Relaxed point defects in SrSb2O6 (P-31m)

Each is one defect in a periodic cell, named by the atoms that it adds and removes. Nearby atoms may have rearranged, and its site needn't be the most stable one. Unless it was free, the lattice is the bulk crystal's, which may come from another functional.

One O vacancy (O47Sb16Sr8, charge +2), loosely relaxed in r2SCAN:
71
Lattice="-5.291 -9.1643 0 -10.582 0 0 0 0 -10.7932" pbc="T T T"
O -14.231 -6.433 -9.259
O -8.941 -2.73 -9.26
O -6.27 -7.489 -9.204
O -11.594 -7.388 -9.155
O -8.89 -6.316 -9.229
O -11.215 -4.564 -9.214
O -5.923 -4.598 -9.214
O -3.598 -2.847 -9.229
O -6.303 -1.777 -9.151
O -0.978 -1.673 -9.204
O -3.302 0 -9.198
Sb -7.926 -7.653 -8.096
Sb -5.313 -6.145 -8.126
Sb -10.485 -6.047 -8.108
Sb -5.191 -3.118 -8.107
Sb -10.603 -3.018 -8.126
Sb -2.635 -1.511 -8.095
Sb -13.144 -7.392 -7.953
Sb -7.857 -1.772 -7.952
O -7.389 -0.001 -7.284
O -4.525 -4.663 -7.057
O -9.815 -4.502 -7.06
O -14.846 -7.464 -7.001
O -9.571 -7.403 -6.993
O -6.919 -6.326 -6.997
O -12.21 -2.838 -6.998
O -4.279 -1.761 -6.992
O -9.556 -1.699 -6.999
O -2.003 0 -6.977
O -12.114 -6.185 -6.89
O -6.822 -2.979 -6.89
Sr -10.528 -9.163 -5.345
Sr -7.948 -4.668 -5.307
Sr -2.657 -4.497 -5.307
Sr -0.052 0.001 -5.333
O -11.599 -7.453 -3.798
O -6.322 -7.418 -3.812
O -8.977 -6.333 -3.809
O -3.659 -6.309 -3.805
O -11.245 -4.586 -3.802
O -5.954 -4.576 -3.803
O -8.95 -2.853 -3.804
O -3.685 -2.829 -3.809
O -6.306 -1.709 -3.798
O -1.029 -1.743 -3.811
O -8.596 0.001 -3.817
O -3.297 0.001 -3.818
Sb -13.251 -7.642 -2.697
Sb -7.965 -7.632 -2.703
Sb -10.612 -6.115 -2.691
Sb -5.306 -6.105 -2.7
Sb -10.597 -3.058 -2.7
Sb -5.32 -3.048 -2.692
Sb -7.958 -1.52 -2.697
Sb -2.672 -1.531 -2.703
O -12.629 -9.163 -1.553
O -9.603 -7.432 -1.587
O -4.322 -7.444 -1.596
O -12.254 -6.321 -1.587
O -6.951 -6.329 -1.587
O -9.958 -4.585 -1.587
O -4.666 -4.578 -1.587
O -6.962 -2.843 -1.588
O -1.659 -2.834 -1.586
O -9.611 -1.72 -1.595
O -4.31 -1.732 -1.587
O -2.056 0.001 -1.591
Sr -7.933 -4.588 -0.071
Sr -2.643 -4.575 -0.072
Sr -0.155 0 -0.141
Sr -5.257 -0.001 -0.043
